Relaxed structures: Ba0.5Sr0.5TiO3/KTaO3 on KTaO3(001)

Each layer is strained to the substrate's lattice, and an alloy is one ordered cell. In a superlattice, the layers' middles were held while the interfaces relaxed.

A superlattice of the two layers (Ba5K13O72Sr6Ta13Ti11), relaxed in r2SCAN:
120
Lattice="5.643 0 0 0 5.643 0 0 0 47.5091" pbc="T T T"
O 1.399 1.42 0.039
O 4.246 1.42 0.042
O 1.398 4.222 0.039
O 4.246 4.222 0.042
O 0.001 0 1.968
Ba 2.821 0 1.98
Sr 0 2.822 1.988
O 2.821 2.822 1.969
Ti 5.642 0 3.906
O 1.391 1.437 3.929
O 4.254 1.436 3.927
Ti 2.82 2.821 3.945
O 1.39 4.205 3.929
O 4.254 4.207 3.927
Ba 2.821 0 5.889
O 5.642 0 5.889
O 2.824 2.821 5.886
Sr 5.642 2.821 5.892
Ti 0 0 7.845
O 1.389 1.433 7.844
O 4.255 1.433 7.847
Ti 2.821 2.821 7.845
O 1.388 4.21 7.844
O 4.254 4.21 7.847
O 0.002 0 9.807
Ba 2.822 0 9.807
Sr 0 2.822 9.807
O 2.819 2.822 9.807
Ti 0 0 11.768
O 1.389 1.433 11.769
O 4.255 1.433 11.766
Ti 2.821 2.821 11.768
O 1.388 4.21 11.77
O 4.254 4.21 11.767
Ba 2.821 0 13.729
O 5.641 0 13.729
Sr 0 2.821 13.729
O 2.824 2.821 13.729
Ti 0 0 15.69
O 1.389 1.432 15.69
O 4.254 1.433 15.693
Ti 2.822 2.821 15.69
O 1.389 4.21 15.69
O 4.254 4.211 15.692
Sr 0.002 2.822 17.649
O 0.002 0 17.656
Ba 2.822 0 17.683
O 2.82 2.822 17.656
Ti 0.001 0 19.601
O 1.376 1.446 19.608
O 4.268 1.447 19.605
Ti 2.823 2.821 19.601
O 1.375 4.197 19.608
O 4.268 4.197 19.606
Sr 0 2.821 21.434
K 2.822 0 21.503
O 5.642 0 21.601
O 2.825 2.821 21.601
O 1.393 1.429 23.538
O 4.25 1.428 23.541
O 1.394 4.215 23.538
O 4.251 4.214 23.541
Ta 0.001 0 23.55
Ta 2.822 2.821 23.55
O 0.003 0 25.56
K 2.822 0 25.559
K 0 2.821 25.571
O 2.82 2.821 25.56
Ta 0 0 27.555
O 1.411 1.411 27.557
O 4.232 1.41 27.554
Ta 2.822 2.821 27.555
O 1.412 4.233 27.557
O 4.232 4.232 27.554
K 2.822 0 29.553
O 5.642 0 29.553
K 0 2.822 29.554
O 2.823 2.822 29.553
Ta 0 0 31.549
O 1.411 1.411 31.549
O 4.232 1.411 31.55
Ta 2.821 2.821 31.549
O 1.411 4.232 31.549
O 4.232 4.232 31.55
O 0.001 0 33.544
K 2.822 0 33.544
K 0 2.821 33.544
O 2.821 2.821 33.544
Ta 0 0 35.539
O 1.411 1.411 35.54
O 4.232 1.411 35.539
Ta 2.821 2.821 35.539
O 1.411 4.232 35.54
O 4.232 4.232 35.539
K 2.821 0 37.534
O 5.642 0 37.534
K 0 2.822 37.534
O 2.822 2.822 37.534
Ta 0.001 0 39.542
O 1.412 1.413 39.526
O 4.231 1.412 39.53
Ta 2.822 2.821 39.514
O 1.413 4.231 39.526
O 4.231 4.231 39.53
O 0.006 0 41.522
K 2.822 0 41.523
K 0 2.821 41.523
O 2.817 2.821 41.52
Ta 0 0 43.546
O 1.413 1.412 43.521
O 4.232 1.411 43.514
Ta 2.822 2.821 43.486
O 1.413 4.232 43.521
O 4.232 4.231 43.514
K 2.822 0 45.523
O 5.639 0 45.519
K 0.002 2.822 45.527
O 2.828 2.822 45.5
Ta 2.823 2.821 47.449
Ti 0.001 0 47.454
